Relaxed structures: Fm-3m Au(111) on P2/c Lu2WO6(001)

10 cells of Au(111) on 2 of Lu2WO6(001), with [1-21] along [010]; the film is strained by +3.4% and +2.6% in the plane and −3.9% along its normal. The learned potential PET-MAD placed the film on the substrate, for up to three pairs of terminations. DFT then relaxed up to 6 Å on each side of the interface, with the rest of the substrate held and the rest of the film rigid, and the same atoms of each slab alone.

The interface (Au50Lu32O96W16), relaxed in r2SCAN+rVV10:
194
Lattice="5.2086 0 0 0 14.9087 0 0 0 48" pbc="T T F"
O 2.037 0.87 7.408
O 2.037 8.324 7.408
O 0.066 6.546 8.57
O 0.066 14.001 8.57
W 1.328 0.436 8.898
Lu 1.212 4.472 8.895
W 1.328 7.891 8.898
Lu 1.212 11.927 8.895
O 0.496 2.238 8.97
O 2.45 6.17 8.988
O 0.496 9.693 8.97
O 2.45 13.625 8.988
O 2.64 0.897 10.291
O 2.64 8.351 10.291
O 5.128 4.483 10.453
Lu 3.919 6.3 10.491
O 5.128 11.937 10.453
Lu 3.919 13.755 10.491
Lu 4.263 2.37 10.697
O 2.451 4.023 10.661
Lu 4.263 9.824 10.697
O 2.451 11.478 10.661
O 0.094 0.431 10.863
O 0.094 7.886 10.863
W 1.252 4.483 12.127
W 1.252 11.938 12.127
O 0.687 2.741 12.169
O 2.458 6.103 12.155
O 0.687 10.195 12.169
O 2.458 13.558 12.155
Lu 1.588 0.678 12.394
Lu 1.588 8.132 12.394
O 5.108 5.643 12.582
O 5.108 13.097 12.582
O 3.339 2.046 12.771
O 3.339 9.5 12.771
O 1.823 4.286 13.865
O 1.823 11.74 13.865
O 0.165 0.738 14.05
O 0.165 8.193 14.05
Lu 3.568 5.606 14.154
Lu 3.568 13.061 14.154
O 2.797 0.177 14.423
O 2.797 7.631 14.423
W 3.932 1.838 14.521
O 4.481 3.596 14.521
W 3.932 9.292 14.521
O 4.481 11.05 14.521
O 5.023 5.966 15.731
O 5.023 13.421 15.731
O 2.504 2.248 15.777
O 2.504 9.703 15.777
Lu 1.242 0.15 15.992
Lu 0.957 3.877 15.992
Lu 1.242 7.604 15.992
Lu 0.957 11.331 15.992
O 2.504 5.506 16.207
O 2.504 12.96 16.207
O 5.023 1.788 16.252
O 5.023 9.242 16.252
O 4.481 4.158 17.463
W 3.932 5.916 17.463
O 4.481 11.612 17.463
W 3.932 13.371 17.463
O 2.797 0.123 17.56
O 2.797 7.577 17.56
Lu 3.568 2.148 17.829
Lu 3.568 9.602 17.829
O 0.165 7.016 17.933
O 0.165 14.47 17.933
O 1.823 3.468 18.119
O 1.823 10.922 18.119
O 3.386 5.717 19.23
O 3.386 13.171 19.23
O 5.043 2.169 19.416
O 5.043 9.623 19.416
Lu 1.641 7.037 19.519
Lu 1.641 14.491 19.519
O 2.411 1.608 19.789
O 2.411 9.062 19.789
W 1.277 3.269 19.886
O 0.727 5.027 19.886
W 1.277 10.723 19.886
O 0.727 12.481 19.886
O 2.705 3.679 21.142
O 0.185 7.397 21.097
O 2.705 11.134 21.142
O 0.185 14.852 21.097
Lu 3.966 1.581 21.357
Lu 4.252 5.308 21.357
Lu 3.966 9.035 21.357
Lu 4.252 12.762 21.357
O 0.185 3.219 21.617
O 2.705 6.936 21.572
O 0.185 10.673 21.617
O 2.705 14.391 21.572
O 0.727 5.589 22.828
W 1.277 7.347 22.828
O 0.727 13.043 22.828
W 1.277 14.802 22.828
O 2.411 1.554 22.925
O 2.411 9.008 22.925
Lu 1.641 3.579 23.195
Lu 1.641 11.033 23.195
O 5.043 0.992 23.298
O 5.043 8.447 23.298
O 3.386 4.899 23.484
O 3.386 12.353 23.484
O 1.866 7.121 24.564
O 1.861 14.58 24.576
O 0.156 3.611 24.802
O 0.132 11.036 24.77
Lu 3.584 1.035 24.925
Lu 3.577 8.498 24.883
O 2.763 3.096 25.193
W 3.946 4.686 25.248
O 4.494 6.443 25.202
O 2.758 10.536 25.158
W 3.943 12.163 25.242
O 4.503 13.912 25.186
O 5.101 1.317 26.416
O 5.065 8.79 26.418
Lu 0.949 6.763 26.581
Lu 0.944 14.24 26.606
O 2.648 5.224 26.672
O 2.692 12.626 26.664
Lu 1.266 10.386 26.779
O 2.547 0.838 26.944
Lu 1.317 2.904 26.889
O 2.533 8.296 26.865
O 0.019 12.147 26.92
O 5.191 4.669 26.995
O 3.07 3.033 28.146
O 4.777 7.007 28.238
W 3.9 8.759 28.187
O 2.845 10.441 28.17
W 3.973 1.263 28.281
O 4.648 14.363 28.255
Lu 3.825 4.993 28.511
Lu 3.954 12.187 28.54
O 5.193 9.991 28.713
O 0.244 2.21 28.761
O 3.001 8.16 29.589
O 3.13 0.948 29.814
Au 5.111 4.427 31.221
Au 2.512 5.808 31.263
Au 2.466 11.758 31.252
Au 5.008 13.146 31.275
Au 2.28 14.488 31.344
Au 0.148 1.55 31.437
Au 2.56 3.058 31.363
Au 5.17 7.223 31.393
Au 4.984 10.316 31.382
Au 2.285 8.966 31.499
Au 4.28 14.8 33.542
Au 1.775 1.343 33.626
Au 4.265 2.866 33.646
Au 4.242 8.775 33.62
Au 1.58 4.339 33.666
Au 4.194 5.812 33.658
Au 1.659 7.28 33.66
Au 1.571 10.339 33.688
Au 4.148 11.806 33.672
Au 1.564 13.28 33.663
Au 3.366 1.352 35.913
Au 0.762 2.842 35.913
Au 3.366 4.333 35.913
Au 0.762 5.824 35.913
Au 3.366 7.315 35.913
Au 0.762 8.806 35.913
Au 3.366 10.297 35.913
Au 0.762 11.788 35.913
Au 3.366 13.279 35.913
Au 0.762 14.769 35.913
Au 5.1 1.348 38.187
Au 2.496 2.839 38.187
Au 5.1 4.33 38.187
Au 2.496 5.821 38.187
Au 5.1 7.312 38.187
Au 2.496 8.803 38.187
Au 5.1 10.294 38.187
Au 2.496 11.785 38.187
Au 5.1 13.275 38.187
Au 2.496 14.766 38.187
Au 1.625 1.349 40.506
Au 4.23 2.84 40.506
Au 1.625 4.331 40.506
Au 4.23 5.822 40.506
Au 1.625 7.312 40.506
Au 4.23 8.803 40.506
Au 1.625 10.294 40.506
Au 4.23 11.785 40.506
Au 1.625 13.276 40.506
Au 4.23 14.767 40.506

The strained slab of Fm-3m Au(111) alone (Au50), relaxed in r2SCAN+rVV10:
50
Lattice="5.2086 0 0 0 14.9087 0 0 0 22.4" pbc="T T F"
Au 5.095 1.34 6.652
Au 2.491 2.831 6.652
Au 5.095 4.322 6.652
Au 2.491 5.813 6.652
Au 5.095 7.304 6.652
Au 2.491 8.795 6.652
Au 5.095 10.285 6.652
Au 2.491 11.776 6.652
Au 5.095 13.267 6.652
Au 2.491 14.758 6.652
Au 1.623 1.339 8.936
Au 4.227 2.83 8.936
Au 1.623 4.32 8.936
Au 4.227 5.811 8.936
Au 1.623 7.302 8.936
Au 4.227 8.793 8.936
Au 1.623 10.284 8.936
Au 4.227 11.775 8.936
Au 1.623 13.266 8.936
Au 4.227 14.756 8.936
Au 3.353 1.338 11.199
Au 0.748 2.829 11.199
Au 3.353 4.319 11.199
Au 0.748 5.81 11.199
Au 3.353 7.301 11.199
Au 0.748 8.792 11.199
Au 3.353 10.283 11.199
Au 0.748 11.774 11.199
Au 3.353 13.265 11.199
Au 0.748 14.755 11.199
Au 5.087 1.334 13.473
Au 2.482 2.825 13.473
Au 5.087 4.316 13.473
Au 2.482 5.807 13.473
Au 5.087 7.298 13.473
Au 2.482 8.789 13.473
Au 5.087 10.28 13.473
Au 2.482 11.771 13.473
Au 5.087 13.261 13.473
Au 2.482 14.752 13.473
Au 1.612 1.335 15.792
Au 4.216 2.826 15.792
Au 1.612 4.317 15.792
Au 4.216 5.808 15.792
Au 1.612 7.298 15.792
Au 4.216 8.789 15.792
Au 1.612 10.28 15.792
Au 4.216 11.771 15.792
Au 1.612 13.262 15.792
Au 4.216 14.753 15.792

The interface (Au50Lu32O96W16), relaxed in r2SCAN+rVV10:
194
Lattice="5.2086 0 0 0 14.9087 0 0 0 46.08" pbc="T T F"
O 1.168 1.781 7.077
O 1.168 9.235 7.077
O 5.042 6.751 7.22
O 5.042 14.205 7.22
O 3.694 3.152 7.324
O 3.694 10.607 7.324
Lu 1.858 3.941 7.456
O 2.34 6.14 7.484
Lu 1.858 11.395 7.456
O 2.34 13.594 7.484
W 1.247 0.182 7.856
W 1.247 7.636 7.856
O 0.281 4.489 8.985
O 0.281 11.943 8.985
O 2.74 0.702 9.092
Lu 3.921 6.093 9.115
O 2.74 8.156 9.092
Lu 3.921 13.548 9.115
Lu 4.202 2.48 9.205
Lu 4.202 9.935 9.205
O 0.215 0.376 9.443
O 0.215 7.83 9.443
O 2.709 4.088 9.518
O 2.709 11.542 9.518
O 0.749 2.714 10.728
O 0.749 10.168 10.728
W 1.251 4.483 10.761
O 2.399 6.123 10.819
W 1.251 11.937 10.761
O 2.399 13.578 10.819
Lu 1.681 0.713 11.116
Lu 1.681 8.167 11.116
O 5.024 5.592 11.153
O 5.024 13.047 11.153
O 3.381 2.053 11.431
O 3.381 9.508 11.431
O 1.823 4.286 12.522
O 1.823 11.74 12.522
O 0.165 0.738 12.708
O 0.165 8.193 12.708
Lu 3.568 5.606 12.811
Lu 3.568 13.061 12.811
O 2.797 0.177 13.081
O 2.797 7.631 13.081
W 3.932 1.838 13.178
O 4.481 3.596 13.178
W 3.932 9.292 13.178
O 4.481 11.05 13.178
O 2.504 2.248 14.434
O 5.023 5.966 14.389
O 2.504 9.703 14.434
O 5.023 13.421 14.389
Lu 1.242 0.15 14.649
Lu 0.957 3.877 14.649
Lu 1.242 7.604 14.649
Lu 0.957 11.331 14.649
O 5.023 1.788 14.909
O 2.504 5.506 14.864
O 5.023 9.242 14.909
O 2.504 12.96 14.864
O 4.481 4.158 16.12
W 3.932 5.916 16.12
O 4.481 11.612 16.12
W 3.932 13.371 16.12
O 2.797 0.123 16.217
O 2.797 7.577 16.217
Lu 3.568 2.148 16.487
Lu 3.568 9.602 16.487
O 0.165 7.016 16.591
O 0.165 14.47 16.591
O 1.823 3.468 16.776
O 1.823 10.922 16.776
O 3.386 5.717 17.888
O 3.386 13.171 17.888
O 5.043 2.169 18.073
O 5.043 9.623 18.073
Lu 1.641 7.037 18.177
Lu 1.641 14.491 18.177
O 2.411 1.608 18.446
O 2.411 9.062 18.446
W 1.277 3.269 18.543
O 0.727 5.027 18.543
W 1.277 10.723 18.543
O 0.727 12.481 18.543
O 2.705 3.679 19.799
O 0.185 7.397 19.754
O 2.705 11.134 19.799
O 0.185 14.852 19.754
Lu 3.966 1.581 20.014
Lu 4.252 5.308 20.014
Lu 3.966 9.035 20.014
Lu 4.252 12.762 20.014
O 2.705 6.936 20.23
O 2.705 14.391 20.23
O 0.185 3.219 20.275
O 0.185 10.673 20.275
O 0.727 5.589 21.485
W 1.277 7.347 21.485
O 0.727 13.043 21.485
W 1.277 14.802 21.485
O 2.411 1.554 21.583
O 2.411 9.008 21.583
Lu 1.641 3.579 21.852
Lu 1.641 11.033 21.852
O 5.043 0.992 21.956
O 5.043 8.447 21.956
O 3.386 4.899 22.141
O 3.386 12.353 22.141
O 1.812 7.114 23.236
O 1.814 14.584 23.24
Lu 3.522 1.004 23.518
O 0.218 3.639 23.472
Lu 3.5 8.445 23.491
O 0.21 11.101 23.471
O 2.838 3.053 23.802
O 2.825 10.498 23.807
W 3.968 4.711 23.893
W 3.96 12.172 23.903
O 4.463 13.932 23.947
O 4.472 6.485 23.96
O 5.017 1.44 25.086
O 4.974 8.928 25.057
O 2.529 5.083 25.154
O 2.503 12.541 25.162
Lu 1.328 10.546 25.441
O 2.499 0.986 25.536
Lu 1.339 3.069 25.452
Lu 1.011 6.65 25.518
O 2.459 8.401 25.534
Lu 0.997 14.189 25.505
O 5.028 4.688 25.657
O 5.019 12.135 25.67
W 4.035 1.471 26.727
W 4.024 8.931 26.653
O 2.951 10.46 26.943
O 4.431 14.586 26.945
O 2.951 3.005 26.975
O 4.386 7.172 27.05
Lu 3.544 5.102 27.206
Lu 3.505 12.609 27.191
O 0.266 2.383 27.306
O 0.246 9.786 27.327
O 1.704 5.985 27.419
O 1.762 13.674 27.423
Au 1.618 14.406 29.525
Au 4.119 1.056 29.621
Au 1.555 5.612 29.617
Au 1.659 2.504 29.739
Au 1.827 8.548 29.74
Au 4.32 4.033 29.813
Au 4.286 7.034 29.789
Au 4.385 9.952 29.779
Au 1.824 11.434 29.803
Au 4.44 12.819 29.873
Au 2.572 0.977 31.975
Au 5.163 2.473 32.028
Au 2.548 4.014 31.986
Au 0.034 5.482 32.03
Au 2.595 6.937 32.022
Au 0.059 8.454 32.029
Au 2.614 13.013 32.023
Au 0.038 14.498 31.959
Au 2.669 9.943 32.068
Au 0.082 11.421 32.095
Au 0.907 1.005 34.291
Au 3.511 2.496 34.291
Au 0.907 3.987 34.291
Au 3.511 5.478 34.291
Au 0.907 6.969 34.291
Au 3.511 8.46 34.291
Au 0.907 9.95 34.291
Au 3.511 11.441 34.291
Au 0.907 12.932 34.291
Au 3.511 14.423 34.291
Au 4.382 1.002 36.564
Au 1.777 2.493 36.564
Au 4.382 3.984 36.564
Au 1.777 5.474 36.564
Au 4.382 6.965 36.564
Au 1.777 8.456 36.564
Au 4.382 9.947 36.564
Au 1.777 11.438 36.564
Au 4.382 12.929 36.564
Au 1.777 14.42 36.564
Au 2.648 1.002 38.884
Au 0.043 2.493 38.884
Au 2.648 3.984 38.884
Au 0.043 5.475 38.884
Au 2.648 6.966 38.884
Au 0.043 8.457 38.884
Au 2.648 9.948 38.884
Au 0.043 11.439 38.884
Au 2.648 12.929 38.884
Au 0.043 14.42 38.884
